Relaxed structures from a DFT study of interstitial H near the interface of Si2N2O on Si(001)

They can include metastable forms and reference structures, such as a clean host or a free molecule. Learned potentials proposed many of the starting structures, and made any amorphous part.

A periodic cell (H9N50O25Si161, charge -1), relaxed in r2SCAN:
245
Lattice="11.5491 0 0 0 11.5491 0 -0.0578 0.2343 28.0609" pbc="T T T"
O 7.379 7.492 0.092
N 11.304 0.202 0.195
N 3.465 3.319 0.345
Si 9.515 3.908 0.72
Si 6.498 11.431 0.673
Si 5.109 3.653 0.813
Si 1.352 0.319 0.91
Si 5.92 7.612 0.865
Si 1.376 7.76 0.917
Si 9.668 0.075 0.992
Si 10.488 7.791 1.008
Si 2.033 4.006 1.112
Si 5.801 1.792 2.072
Si 5.621 5.657 2.127
Si 9.67 5.843 2.099
Si 5.965 9.611 2.121
Si 1.9 9.797 2.052
Si 9.534 2.053 2.245
Si 9.76 9.657 2.264
Si 1.665 2.079 2.417
Si 1.932 5.958 2.356
Si 7.663 5.791 3.427
Si 3.902 9.734 3.387
Si 3.811 1.9 3.469
Si 7.618 1.974 3.564
Si 11.5 5.775 3.618
Si 3.862 5.898 3.646
Si 7.792 9.596 3.582
Si 0.096 9.734 3.628
Si 11.355 2.02 3.747
Si 3.844 3.865 4.852
Si 7.674 3.918 4.882
Si 7.69 7.675 4.91
Si 0 7.756 4.933
Si 3.878 7.859 4.9
Si 3.835 11.583 4.879
Si 7.7 11.574 4.902
Si 11.52 0.062 5.022
Si 11.484 3.931 5.048
Si 5.749 3.925 6.241
Si 1.938 0.059 6.298
Si 5.763 0.051 6.252
Si 1.941 3.882 6.263
Si 9.544 3.924 6.329
Si 9.61 7.734 6.299
Si 1.944 7.769 6.274
Si 5.776 7.785 6.295
Si 9.579 11.587 6.332
Si 1.934 1.988 7.649
Si 5.768 2.001 7.606
Si 1.947 5.811 7.612
Si 5.741 5.828 7.635
Si 9.587 1.987 7.664
Si 9.591 5.825 7.689
Si 1.915 9.686 7.656
Si 5.768 9.712 7.658
Si 9.58 9.666 7.682
Si -0.011 1.995 8.992
Si 3.857 2.017 8.995
Si 7.663 2.001 9.013
Si 0.017 5.79 8.981
Si 3.83 5.809 9.015
Si 7.655 5.826 9.028
Si -0.011 9.682 9.014
Si 3.841 9.708 9.024
Si 7.663 9.713 9.053
Si 0.011 7.715 10.319
Si 3.833 7.747 10.334
Si -0.009 0.087 10.36
Si 3.847 0.122 10.369
Si 7.666 0.114 10.407
Si 0.002 3.892 10.399
Si 3.826 3.898 10.42
Si 7.669 3.896 10.415
Si 7.65 7.758 10.359
Si 9.62 7.726 11.636
Si 9.622 0.104 11.726
Si 1.92 0.162 11.723
Si 5.728 7.722 11.712
Si 1.923 7.757 11.694
Si 5.736 0.126 11.777
Si 1.901 3.896 11.818
Si 5.742 3.879 11.796
Si 9.62 3.891 11.765
Si 9.632 9.655 12.948
Si 1.911 9.741 12.955
Si 5.703 9.674 12.99
Si 5.756 5.814 13.121
Si 1.928 5.872 13.117
Si 9.583 5.859 13.061
Si 9.664 1.981 13.181
Si 1.896 1.996 13.265
Si 5.729 2.011 13.261
Si 7.676 9.543 14.209
Si 3.779 9.702 14.341
Si 0.006 9.83 14.283
Si 11.5 5.997 14.393
Si 7.742 1.942 14.534
Si 3.857 5.805 14.513
Si 7.687 5.778 14.476
Si -0.026 2.045 14.697
Si 3.796 1.991 14.712
Si 7.665 11.37 15.597
Si 3.784 7.809 15.723
Si 7.608 7.752 15.74
Si -0.014 8.004 15.673
Si 7.829 3.892 15.914
Si 0.006 4.199 15.856
Si 3.804 11.448 15.912
Si 11.444 11.499 15.947
Si 3.81 4.012 16.092
Si 9.565 8.226 16.918
Si 5.851 10.7 16.902
Si 1.863 7.878 17.087
Si 5.657 8.184 17.066
Si 5.899 3.68 17.231
Si 9.369 11.126 17.173
Si 9.745 4.427 17.334
Si 1.802 4.658 17.335
Si 1.835 11.118 17.263
O 9.284 1.016 18.003
N 1.692 6.319 18.035
N 1.923 9.457 17.981
N 9.104 9.597 18.055
N 6.084 2.204 18.262
H 10.092 3.353 18.289
O 5.324 7.276 18.433
O 1.493 3.517 18.491
Si 9.779 6.593 18.482
N 1.935 0.675 18.604
N 6.31 4.705 18.626
Si 6.154 0.507 18.732
N 8.266 7.165 19.099
Si 1.728 2.22 19.427
Si 5.506 5.989 19.432
Si 8.851 1.469 19.49
Si 6.645 3.273 19.507
Si 8.303 8.861 19.488
N 4.856 11.222 19.608
Si 3.316 0.357 19.722
Si 1.122 6.571 19.696
N 11.027 7.061 19.66
Si 1.661 9.469 19.686
N 7.496 0.491 19.877
H 7.915 6.686 19.924
O 6.819 9.399 19.934
N 3.376 2.066 19.962
N 8.245 3.029 19.964
N 4.113 5.15 20.005
O 0.075 9.672 19.993
N 2.11 7.929 20.348
O 10.131 1.181 20.438
N 2.508 10.646 20.611
Si 4.121 3.423 20.672
Si 10.856 8.433 20.726
O 5.714 3.127 20.845
N 1.345 5.321 20.781
O 6.28 6.49 20.831
Si 5.514 10.022 20.759
N 0.809 2.5 20.939
N 9.235 8.808 20.947
Si 3.001 5.484 21.254
N 4.731 8.598 21.429
Si 7.485 0.354 21.598
Si 10.845 2.079 21.594
Si 8.431 3.283 21.686
O 10.044 3.509 21.775
Si 1.343 3.912 21.796
Si 3.081 8.143 21.825
N 3.061 3.888 21.879
N 6.021 11.148 21.996
H 7.693 4.462 22.113
Si 5.913 7.464 22.115
O 0.006 8.278 22.186
Si 2.414 10.798 22.289
N 8.714 11 22.328
N 8.031 1.789 22.485
N 3.044 6.592 22.529
Si 8.689 9.318 22.489
O 3.605 0.221 22.683
N 7.176 8.49 22.749
O 1.059 11.42 22.863
N 2.621 9.285 23.004
Si 5.117 0.331 23.233
N 10.74 1.436 23.213
Si 9.124 0.734 23.417
N 5.158 2.041 23.403
N 0.808 4.291 23.425
H 6.037 2.53 23.51
N 5.375 6.414 23.457
Si 11.12 8.128 23.749
H 6.81 8.798 23.652
Si 0.79 1.092 23.908
N 2.172 2.133 23.948
O 7.936 6.051 23.867
N 10.554 6.555 23.897
N 9.741 9.161 23.915
Si 3.778 5.974 24.004
Si 3.855 2.596 24.328
Si 11.347 5.166 24.418
N 3.479 4.312 24.451
Si 6.509 5.959 24.609
Si 1.869 3.687 24.668
Si 2.22 9.395 24.664
Si 9.232 5.981 24.787
N 5.349 11.319 24.819
N 0.898 8.26 24.86
N 8.493 11.573 24.892
N 9.937 4.441 25.007
H 1.837 10.746 24.959
H 5.184 10.356 25.081
O 6.385 4.473 25.183
Si 9.192 10.055 25.282
H 8.199 3.238 25.419
N 3.227 6.81 25.411
O 0.514 0.725 25.464
O 6.438 7.11 25.773
O 3.47 9.316 25.765
N 0.709 5.557 25.863
Si 1.532 7.01 25.883
N 4.053 2.001 25.973
Si 5.331 0.885 26.133
O 8.048 9.21 26.086
O 8.942 6.74 26.201
N 6.749 1.834 26.261
N 1.593 3.232 26.322
O 10.382 10.506 26.299
Si 8.2 0.944 26.39
N 9.723 1.728 26.397
Si 9.52 3.458 26.366
Si 6.955 3.563 26.487
Si 10.929 0.507 26.571
Si 7.703 7.717 26.587
Si 3.571 7.954 26.664
Si 2.888 2.419 27.138
Si 0.719 4.397 27.228
O 5.732 4.09 27.449
N 2.008 7.687 27.403
N 8.286 3.958 27.52
O 5.351 11.518 27.5
N 10.707 3.977 27.61
O 4.734 8.025 27.745
H 10.029 8.171 27.657
O 2.358 1.002 27.797
N 8.104 11.759 28.023

A periodic cell (H9N50O25Si161, charge -1), relaxed in r2SCAN:
245
Lattice="11.5491 0 0 0 11.5491 0 -0.0578 0.2343 28.0609" pbc="T T T"
O 7.344 7.491 0.1
N 11.344 0.21 0.163
N 3.533 3.348 0.342
Si 9.485 3.916 0.743
Si 6.556 11.482 0.697
Si 1.397 0.286 0.922
Si 5.884 7.643 0.883
Si 1.343 7.723 0.893
Si 9.707 0.088 1.008
Si 5.141 3.711 0.954
Si 10.478 7.796 0.992
Si 2.113 4.005 1.18
Si 1.906 9.762 2.03
Si 5.828 1.806 2.107
Si 9.634 5.867 2.079
Si 5.957 9.652 2.105
Si 9.548 2.064 2.245
Si 5.608 5.717 2.192
Si 9.756 9.661 2.26
Si 1.685 2.057 2.417
Si 1.917 5.975 2.373
Si 7.656 5.823 3.439
Si 3.903 9.745 3.371
Si 3.825 1.927 3.486
Si 7.642 1.989 3.583
Si 11.472 5.782 3.603
Si 7.787 9.619 3.571
Si 0.1 9.728 3.617
Si 11.372 2.031 3.738
Si 3.835 5.926 3.689
Si 3.836 3.881 4.878
Si 7.679 3.943 4.89
Si 7.689 7.705 4.923
Si -0.008 7.759 4.94
Si 3.877 7.895 4.923
Si 3.835 11.587 4.88
Si 7.707 11.582 4.91
Si 11.525 0.065 5.011
Si 11.484 3.943 5.045
Si 5.754 3.938 6.249
Si 1.937 0.07 6.296
Si 5.764 0.06 6.254
Si 1.931 3.899 6.277
Si 9.548 3.935 6.333
Si 1.937 7.784 6.28
Si 5.777 7.8 6.307
Si 9.608 7.754 6.307
Si 9.588 11.594 6.331
Si 1.927 1.997 7.65
Si 5.766 2.007 7.604
Si 1.942 5.83 7.615
Si 5.747 5.841 7.634
Si 9.591 1.994 7.66
Si 9.595 5.84 7.684
Si 1.914 9.7 7.652
Si 5.767 9.723 7.659
Si 9.584 9.677 7.679
Si -0.012 2.002 8.997
Si 3.855 2.025 8.991
Si 7.665 2.004 9.009
Si 0.014 5.807 8.986
Si 3.831 5.817 9.013
Si 7.659 5.83 9.024
Si -0.009 9.694 9.015
Si 3.841 9.717 9.02
Si 7.667 9.72 9.048
Si 0.011 7.729 10.325
Si 3.836 7.756 10.331
Si -0.007 0.094 10.364
Si 3.845 0.127 10.364
Si 7.668 0.115 10.403
Si 0.003 3.903 10.398
Si 3.825 3.904 10.417
Si 7.671 3.901 10.412
Si 7.655 7.763 10.355
Si 9.621 7.731 11.636
Si 9.622 0.107 11.72
Si 1.923 0.17 11.718
Si 5.731 7.722 11.703
Si 1.926 7.762 11.69
Si 5.738 0.131 11.764
Si 1.903 3.9 11.809
Si 5.743 3.879 11.785
Si 9.621 3.891 11.758
Si 1.915 9.747 12.948
Si 9.631 9.658 12.944
Si 5.705 9.678 12.977
Si 5.758 5.813 13.109
Si 1.933 5.872 13.108
Si 9.586 5.858 13.054
Si 5.73 2.009 13.248
Si 9.667 1.982 13.172
Si 1.898 2 13.258
Si 7.674 9.545 14.204
Si 3.784 9.7 14.333
Si 0.009 9.826 14.275
Si 11.506 5.989 14.387
Si 7.743 1.94 14.525
Si 3.861 5.803 14.506
Si 7.688 5.775 14.468
Si -0.024 2.039 14.692
Si 3.8 1.989 14.706
Si 7.667 11.373 15.591
Si 7.606 7.748 15.727
Si 3.79 7.807 15.713
Si -0.011 7.996 15.66
Si 0.014 4.183 15.845
Si 7.834 3.887 15.9
Si 3.808 11.447 15.904
Si 11.447 11.493 15.938
Si 3.818 4.005 16.078
Si 9.566 8.224 16.896
Si 5.854 10.687 16.885
Si 1.868 7.87 17.069
Si 5.659 8.179 17.054
Si 5.905 3.667 17.21
Si 1.837 11.101 17.244
Si 9.375 11.118 17.157
Si 9.75 4.419 17.313
Si 1.815 4.645 17.307
O 9.296 1.005 18.006
N 1.707 6.306 18.023
N 1.915 9.447 17.988
N 9.108 9.591 18.056
N 6.088 2.19 18.263
H 10.082 3.362 18.296
Si 9.777 6.582 18.446
O 5.326 7.269 18.433
O 1.513 3.51 18.487
N 1.94 0.651 18.604
N 6.316 4.689 18.623
Si 6.159 0.49 18.71
N 8.272 7.152 19.093
Si 1.738 2.2 19.396
Si 5.514 5.976 19.412
Si 8.849 1.453 19.481
Si 6.643 3.259 19.498
Si 8.306 8.848 19.468
N 11.034 7.047 19.634
N 4.86 11.208 19.601
Si 3.322 0.342 19.707
Si 1.129 6.559 19.662
Si 1.668 9.458 19.687
N 7.497 0.474 19.875
H 7.936 6.669 19.921
N 3.376 2.049 19.969
N 8.242 3.01 19.97
N 4.124 5.135 20.004
O 6.824 9.38 19.952
O 0.094 9.66 20.057
N 2.117 7.913 20.345
O 10.114 1.161 20.456
N 2.531 10.633 20.623
Si 4.127 3.411 20.661
Si 10.855 8.392 20.713
Si 5.511 10.013 20.744
O 5.718 3.114 20.847
N 1.356 5.312 20.761
O 6.277 6.477 20.825
N 0.805 2.479 20.916
N 9.239 8.789 20.938
Si 3.008 5.473 21.239
N 4.729 8.595 21.449
Si 7.484 0.338 21.588
Si 10.844 2.072 21.581
Si 8.423 3.262 21.68
Si 1.35 3.893 21.738
O 10.037 3.496 21.789
Si 3.075 8.133 21.814
N 3.065 3.876 21.882
N 6.011 11.146 21.988
H 7.689 4.437 22.126
Si 5.92 7.454 22.096
O -0.025 8.146 22.183
Si 2.417 10.78 22.293
N 8.703 10.977 22.34
N 8.026 1.77 22.495
N 3.059 6.579 22.52
Si 8.69 9.292 22.47
N 7.179 8.47 22.747
O 3.589 11.735 22.778
O 1.074 11.442 22.858
N 2.571 9.257 23.003
Si 5.126 0.334 23.224
N 10.741 1.432 23.214
Si 9.125 0.716 23.407
N 5.132 2.047 23.397
H 6.002 2.56 23.433
N 0.789 4.252 23.362
N 5.402 6.374 23.45
H 6.808 8.789 23.643
Si 11.097 8.05 23.74
Si 0.795 1.113 23.881
O 7.959 6.053 23.875
N 9.746 9.117 23.9
N 2.151 2.184 24.007
Si 3.803 5.987 23.979
N 10.528 6.483 23.975
Si 3.833 2.609 24.324
Si 11.284 5.05 24.347
N 3.49 4.334 24.487
Si 6.533 5.96 24.611
Si 1.865 3.806 24.675
Si 2.154 9.335 24.66
N 0.878 8.141 24.842
N 5.426 11.352 24.811
Si 9.204 5.926 24.852
N 8.533 11.56 24.909
N 9.87 4.33 25.01
H 1.639 10.635 24.961
H 5.278 10.397 25.107
O 6.544 4.459 25.22
Si 9.209 10.021 25.265
N 3.257 6.812 25.384
O 0.556 0.763 25.475
N 0.871 5.331 25.728
Si 1.565 6.909 25.832
O 6.44 7.106 25.77
O 3.389 9.323 25.779
N 4.142 2.057 25.977
Si 5.444 0.958 26.07
N 6.875 1.951 26.129
O 8.083 9.173 26.086
H 1.077 2.226 26.225
O 10.442 10.455 26.247
N 9.801 1.727 26.328
O 8.913 6.663 26.265
Si 8.26 0.971 26.379
N 1.611 3.088 26.39
Si 9.745 3.42 26.448
Si 10.955 0.437 26.561
Si 6.875 3.616 26.599
Si 7.698 7.698 26.615
Si 3.54 7.951 26.665
Si 3.054 2.384 27.233
Si 0.802 4.397 27.316
N 8.369 3.88 27.355
N 1.98 7.574 27.373
O 5.472 11.653 27.458
O 5.781 4.224 27.575
H 9.997 8.198 27.647
N 10.781 4.004 27.669
O 4.712 8.041 27.73
O 2.435 0.981 27.805
N 8.157 0.275 27.997

A periodic cell (H9N50O25Si161, charge -1), relaxed in r2SCAN:
245
Lattice="11.5491 0 0 0 11.5491 0 -0.0578 0.2343 28.0609" pbc="T T T"
O 7.361 7.434 0.102
N 11.334 0.234 0.169
N 3.511 3.333 0.347
Si 9.5 3.909 0.738
Si 6.55 11.483 0.704
Si 1.398 0.323 0.907
Si 5.111 3.693 0.934
Si 5.896 7.626 0.872
Si 1.363 7.764 0.918
Si 9.713 0.093 1.017
Si 10.491 7.798 0.993
Si 2.096 4.019 1.16
Si 1.906 9.801 2.041
Si 5.822 1.807 2.109
Si 9.637 5.867 2.078
Si 5.968 9.639 2.1
Si 5.594 5.702 2.182
Si 9.542 2.065 2.257
Si 9.761 9.66 2.258
Si 1.686 2.079 2.416
Si 1.927 5.983 2.369
Si 7.651 5.819 3.431
Si 3.909 9.751 3.371
Si 3.82 1.925 3.489
Si 7.635 1.99 3.588
Si 11.48 5.781 3.599
Si 7.792 9.618 3.571
Si 0.101 9.739 3.62
Si 11.375 2.034 3.741
Si 3.836 5.927 3.691
Si 3.84 0.041 4.882
Si 3.838 3.882 4.878
Si 7.677 3.944 4.89
Si 7.69 7.701 4.917
Si -0.006 7.762 4.933
Si 3.88 7.897 4.919
Si 7.706 11.582 4.911
Si 11.522 0.07 5.016
Si 11.487 3.946 5.045
Si 1.938 0.07 6.296
Si 5.766 0.062 6.256
Si 1.933 3.9 6.277
Si 5.754 3.939 6.251
Si 9.55 3.937 6.332
Si 1.938 7.785 6.276
Si 5.779 7.802 6.304
Si 9.611 7.753 6.3
Si 9.586 11.596 6.334
Si 1.929 1.997 7.65
Si 5.769 2.009 7.605
Si 1.944 5.832 7.614
Si 5.747 5.843 7.634
Si 9.592 1.997 7.66
Si 9.596 5.842 7.682
Si 1.914 9.7 7.65
Si 5.769 9.723 7.659
Si 9.584 9.675 7.675
Si -0.011 2.003 8.996
Si 3.858 2.024 8.991
Si 7.667 2.006 9.01
Si 0.015 5.808 8.983
Si 3.832 5.818 9.013
Si 7.66 5.831 9.021
Si -0.009 9.694 9.012
Si 3.841 9.716 9.019
Si 7.668 9.719 9.046
Si 0.012 7.731 10.325
Si 3.837 7.756 10.332
Si -0.005 0.094 10.362
Si 3.847 0.125 10.363
Si 7.671 0.115 10.401
Si 0.005 3.904 10.397
Si 3.826 3.904 10.416
Si 7.673 3.903 10.41
Si 7.656 7.763 10.354
Si 9.621 7.731 11.635
Si 9.623 0.107 11.718
Si 1.925 0.17 11.717
Si 5.734 7.723 11.704
Si 1.927 7.761 11.69
Si 5.741 0.13 11.761
Si 1.904 3.9 11.806
Si 5.745 3.88 11.782
Si 9.621 3.892 11.755
Si 1.917 9.747 12.947
Si 9.631 9.659 12.943
Si 5.709 9.679 12.979
Si 5.759 5.813 13.108
Si 1.935 5.87 13.107
Si 9.587 5.858 13.052
Si 5.732 2.01 13.243
Si 9.668 1.983 13.168
Si 1.9 2 13.255
Si 7.677 9.549 14.21
Si 3.787 9.699 14.333
Si 0.009 9.822 14.272
Si 11.507 5.985 14.385
Si 7.744 1.941 14.524
Si 3.863 5.804 14.507
Si 7.689 5.777 14.466
Si -0.024 2.039 14.689
Si 3.804 1.992 14.705
Si 7.67 11.379 15.598
Si 7.606 7.747 15.728
Si 3.79 7.806 15.714
Si -0.013 7.992 15.657
Si 0.017 4.179 15.843
Si 7.838 3.888 15.896
Si 3.811 11.451 15.898
Si 11.447 11.492 15.93
Si 3.821 4.007 16.078
Si 9.567 8.217 16.898
Si 5.853 10.681 16.879
Si 1.864 7.872 17.064
Si 5.66 8.177 17.053
Si 5.91 3.666 17.205
Si 1.838 11.11 17.228
Si 9.383 11.108 17.157
Si 9.752 4.419 17.309
Si 1.818 4.659 17.298
O 9.329 0.99 18.028
N 1.701 6.311 18.03
N 1.91 9.455 17.977
N 9.105 9.585 18.062
N 6.1 2.183 18.265
H 10.074 3.362 18.299
O 5.33 7.266 18.436
O 1.518 3.537 18.495
Si 9.774 6.577 18.45
N 1.948 0.675 18.585
N 6.324 4.684 18.628
Si 6.154 0.481 18.703
N 8.267 7.144 19.101
Si 1.759 2.22 19.379
Si 5.521 5.975 19.414
Si 8.852 1.435 19.487
Si 6.647 3.254 19.495
Si 8.301 8.841 19.469
N 11.026 7.037 19.649
N 4.857 11.21 19.609
Si 3.319 0.348 19.696
Si 1.124 6.556 19.668
Si 1.653 9.457 19.668
N 7.5 0.461 19.876
H 7.939 6.666 19.934
N 3.383 2.055 19.971
N 8.246 2.991 19.985
N 4.127 5.136 20.006
O 6.821 9.378 19.962
O 0.078 9.657 20.042
N 2.108 7.917 20.337
O 10.113 1.139 20.493
N 2.503 10.645 20.596
Si 4.134 3.417 20.664
Si 10.849 8.39 20.716
Si 5.502 10.006 20.744
O 5.726 3.112 20.848
N 1.354 5.322 20.79
O 6.274 6.476 20.835
N 0.819 2.51 20.915
N 9.231 8.782 20.945
Si 3.017 5.482 21.244
N 4.721 8.595 21.45
Si 10.863 2.112 21.525
Si 7.471 0.318 21.578
Si 8.4 3.248 21.687
O 10.021 3.488 21.816
Si 1.367 3.913 21.781
Si 3.063 8.137 21.802
N 3.076 3.884 21.885
N 6.009 11.132 21.997
H 7.668 4.418 22.142
Si 5.907 7.449 22.106
O -0.025 8.183 22.188
Si 2.378 10.791 22.26
N 8.707 10.961 22.333
N 8.02 1.754 22.516
N 3.057 6.592 22.523
Si 8.684 9.263 22.482
O 3.575 11.722 22.738
N 7.171 8.46 22.763
O 1.017 11.491 22.801
N 2.538 9.272 22.968
Si 5.102 0.321 23.225
N 10.755 1.542 23.288
Si 9.019 0.651 23.443
N 5.167 2.035 23.38
H 6.062 2.503 23.415
N 0.806 4.22 23.437
N 5.391 6.38 23.461
H 10.489 2.426 23.748
Si 11.1 8.06 23.746
H 6.819 8.75 23.676
O 7.955 6.017 23.844
Si 0.927 1.083 23.946
N 10.538 6.479 23.932
N 9.735 9.115 23.914
N 2.25 2.137 23.981
Si 3.785 5.996 23.996
Si 3.915 2.637 24.335
Si 11.345 5.101 24.427
N 3.507 4.337 24.456
Si 6.535 5.943 24.604
Si 2.177 9.353 24.633
Si 1.908 3.699 24.702
Si 9.215 5.903 24.806
N 5.386 11.352 24.817
N 0.872 8.207 24.851
H 1.744 10.694 24.897
N 8.485 11.524 24.931
N 9.902 4.31 24.988
H 5.209 10.404 25.121
O 6.548 4.442 25.213
Si 9.215 10.001 25.3
N 3.224 6.821 25.398
O 0.586 0.724 25.473
O 3.427 9.329 25.732
O 6.461 7.09 25.76
N 0.718 5.508 25.855
Si 1.531 6.983 25.885
N 4.148 2.082 25.984
Si 5.424 0.96 26.086
N 6.87 1.94 26.127
O 8.105 9.148 26.124
O 8.929 6.635 26.227
N 9.8 1.725 26.265
N 1.637 3.221 26.343
O 10.44 10.491 26.253
Si 8.257 0.973 26.399
Si 9.768 3.422 26.453
Si 10.985 0.475 26.563
Si 6.877 3.607 26.601
Si 7.72 7.66 26.619
Si 3.556 7.975 26.656
Si 2.953 2.425 27.166
N 8.377 3.866 27.349
Si 0.812 4.405 27.282
N 2.003 7.673 27.392
O 5.473 11.641 27.462
O 5.783 4.22 27.572
H 10.017 8.18 27.642
N 10.791 3.981 27.684
O 4.75 8.057 27.698
O 2.415 0.997 27.779
N 8.16 0.289 28.009

A periodic cell (H9N50O25Si161, charge +1), relaxed in HSE06:
245
Lattice="11.5491 0 0 0 11.5491 0 -0.0578 0.2343 28.0609" pbc="T T T"
O 7.343 7.447 0.1
N 11.331 0.231 0.173
N 3.515 3.332 0.38
Si 9.511 3.907 0.739
Si 6.546 11.498 0.694
Si 1.392 0.328 0.904
Si 5.88 7.635 0.858
Si 1.361 7.761 0.919
Si 9.713 0.098 1.006
Si 5.112 3.699 0.952
Si 10.477 7.8 1.014
Si 2.09 4.018 1.162
Si 1.897 9.802 2.048
Si 5.825 1.812 2.131
Si 9.624 5.865 2.1
Si 5.968 9.645 2.101
Si 5.578 5.72 2.195
Si 9.539 2.061 2.268
Si 9.762 9.672 2.266
Si 1.679 2.079 2.424
Si 1.922 5.981 2.378
Si 3.902 9.757 3.381
Si 3.814 1.914 3.497
Si 7.64 5.817 3.453
Si 7.636 1.992 3.608
Si 11.476 5.773 3.611
Si 7.787 9.617 3.578
Si 0.097 9.745 3.628
Si 3.826 5.931 3.703
Si 11.37 2.042 3.758
Si 3.831 0.042 4.892
Si 3.836 3.881 4.875
Si 7.673 3.942 4.906
Si 7.685 7.704 4.92
Si 11.536 7.763 4.926
Si 3.868 7.901 4.922
Si 7.703 11.58 4.919
Si 11.517 0.073 5.022
Si 11.482 3.947 5.062
Si 1.93 0.07 6.302
Si 5.761 0.061 6.26
Si 1.934 3.895 6.279
Si 5.745 3.938 6.255
Si 9.544 3.938 6.344
Si 9.606 7.749 6.303
Si 1.927 7.786 6.278
Si 5.77 7.803 6.305
Si 9.582 11.594 6.341
Si 5.763 2.009 7.612
Si 1.943 5.828 7.616
Si 5.737 5.843 7.641
Si 1.925 1.996 7.656
Si 9.582 1.996 7.669
Si 9.589 5.842 7.695
Si 1.901 9.699 7.661
Si 5.765 9.725 7.667
Si 9.579 9.675 7.689
Si -0.018 2.001 8.997
Si 3.85 2.023 8.996
Si 7.658 2.007 9.015
Si 0.014 5.801 8.984
Si 3.826 5.819 9.018
Si 7.651 5.834 9.03
Si -0.018 9.691 9.023
Si 3.831 9.716 9.022
Si 7.66 9.722 9.056
Si 0.007 7.722 10.322
Si 3.827 7.757 10.333
Si -0.016 0.095 10.363
Si 3.839 0.127 10.366
Si 7.661 0.12 10.408
Si -0.003 3.899 10.398
Si 3.819 3.905 10.418
Si 7.663 3.903 10.413
Si 7.645 7.766 10.358
Si 9.615 7.729 11.633
Si 9.616 0.107 11.725
Si 1.914 0.165 11.72
Si 5.723 7.73 11.707
Si 1.919 7.758 11.693
Si 5.729 0.13 11.772
Si 1.895 3.898 11.814
Si 5.735 3.883 11.79
Si 9.613 3.894 11.761
Si 1.908 9.742 12.949
Si 9.627 9.656 12.943
Si 5.699 9.68 12.986
Si 5.747 5.82 13.109
Si 1.921 5.872 13.113
Si 9.575 5.861 13.053
Si 9.658 1.982 13.174
Si 1.89 1.996 13.258
Si 5.722 2.012 13.252
Si 7.672 9.549 14.203
Si 3.774 9.697 14.333
Si 0.002 9.825 14.273
Si 11.491 5.994 14.385
Si 7.735 1.942 14.522
Si 3.852 5.804 14.502
Si 7.676 5.782 14.46
Si 3.79 1.986 14.701
Si 11.516 2.039 14.686
Si 7.662 11.372 15.596
Si 3.773 7.806 15.715
Si 7.598 7.753 15.724
Si -0.024 8 15.663
Si -0.001 4.19 15.842
Si 7.818 3.895 15.891
Si 3.797 11.441 15.9
Si 11.438 11.491 15.934
Si 3.809 4.005 16.074
Si 9.551 8.225 16.904
Si 5.845 10.68 16.884
Si 5.651 8.168 17.049
Si 1.85 7.871 17.076
Si 5.899 3.667 17.218
Si 1.83 11.105 17.245
Si 9.371 11.112 17.163
Si 9.729 4.427 17.304
Si 1.802 4.654 17.308
O 9.317 0.987 18.031
N 1.691 6.308 18.025
N 1.899 9.451 17.979
N 9.1 9.589 18.053
N 6.091 2.185 18.259
H 10.038 3.36 18.279
O 5.329 7.254 18.42
O 1.503 3.517 18.48
Si 9.766 6.585 18.451
N 1.948 0.67 18.591
N 6.311 4.68 18.627
Si 6.146 0.486 18.711
N 8.261 7.155 19.093
Si 1.752 2.217 19.389
Si 5.509 5.973 19.415
Si 8.842 1.437 19.492
Si 6.639 3.25 19.498
Si 8.297 8.849 19.47
N 11.02 7.035 19.639
N 4.853 11.211 19.605
Si 3.314 0.346 19.703
Si 1.118 6.554 19.672
Si 1.65 9.454 19.676
N 7.487 0.469 19.877
H 7.913 6.677 19.916
O 6.817 9.39 19.949
N 3.374 2.055 19.973
N 8.241 2.993 19.98
N 4.118 5.131 20.002
O 0.078 9.648 20.046
N 2.104 7.911 20.334
O 10.104 1.142 20.491
N 2.507 10.639 20.601
Si 4.126 3.418 20.663
Si 10.843 8.385 20.713
Si 5.502 10.012 20.747
O 5.716 3.11 20.844
N 1.352 5.319 20.788
O 6.261 6.479 20.827
N 0.81 2.511 20.915
N 9.228 8.791 20.938
Si 3.011 5.483 21.243
N 4.718 8.6 21.446
Si 10.854 2.11 21.525
Si 7.463 0.322 21.581
Si 8.397 3.245 21.684
O 10.015 3.482 21.815
Si 1.363 3.911 21.785
Si 3.063 8.142 21.797
N 3.071 3.886 21.886
N 6 11.14 21.999
H 7.667 4.417 22.139
Si 5.898 7.451 22.103
O -0.047 8.161 22.186
Si 2.377 10.791 22.268
N 8.695 10.963 22.336
N 8.018 1.753 22.511
N 3.065 6.596 22.515
Si 8.677 9.266 22.477
N 7.166 8.461 22.751
O 1.023 11.503 22.801
O 3.572 11.715 22.758
N 2.526 9.267 22.966
Si 5.098 0.324 23.234
N 10.748 1.54 23.286
Si 9.019 0.654 23.437
N 5.162 2.036 23.395
H 6.052 2.511 23.404
N 0.797 4.22 23.44
N 5.387 6.389 23.466
H 10.486 2.426 23.737
Si 11.085 8.056 23.744
H 6.805 8.764 23.654
Si 0.926 1.091 23.945
O 7.95 6.014 23.857
N 9.728 9.12 23.909
N 2.243 2.151 23.991
Si 3.781 6.003 23.992
N 10.527 6.479 23.956
Si 3.906 2.645 24.337
Si 11.334 5.097 24.43
N 3.501 4.347 24.457
Si 6.53 5.962 24.613
Si 2.159 9.346 24.629
Si 1.904 3.715 24.709
Si 9.204 5.903 24.824
N 0.857 8.199 24.848
N 5.389 11.362 24.828
H 1.708 10.683 24.888
N 8.495 11.539 24.936
N 9.896 4.314 25.009
H 5.176 10.425 25.14
O 6.548 4.474 25.254
Si 9.216 10.01 25.295
N 3.211 6.831 25.394
O 0.581 0.732 25.472
O 3.4 9.335 25.739
N 0.729 5.493 25.849
O 6.455 7.123 25.754
Si 1.52 6.981 25.876
N 4.15 2.101 25.993
Si 5.427 0.981 26.081
N 6.877 1.955 26.14
O 8.12 9.158 26.136
O 8.91 6.636 26.242
N 9.802 1.73 26.287
O 10.436 10.497 26.256
Si 8.259 0.981 26.402
N 1.649 3.226 26.356
Si 9.773 3.425 26.467
Si 10.983 0.476 26.559
Si 6.884 3.618 26.618
Si 7.712 7.676 26.615
Si 3.534 7.981 26.652
Si 2.959 2.433 27.176
Si 0.817 4.406 27.277
N 8.386 3.866 27.376
N 1.981 7.668 27.393
O 5.467 11.67 27.467
O 5.806 4.219 27.613
N 10.799 3.986 27.699
O 4.715 8.055 27.711
H 10.012 8.162 27.662
O 2.419 1.01 27.801
N 8.155 0.3 28.022
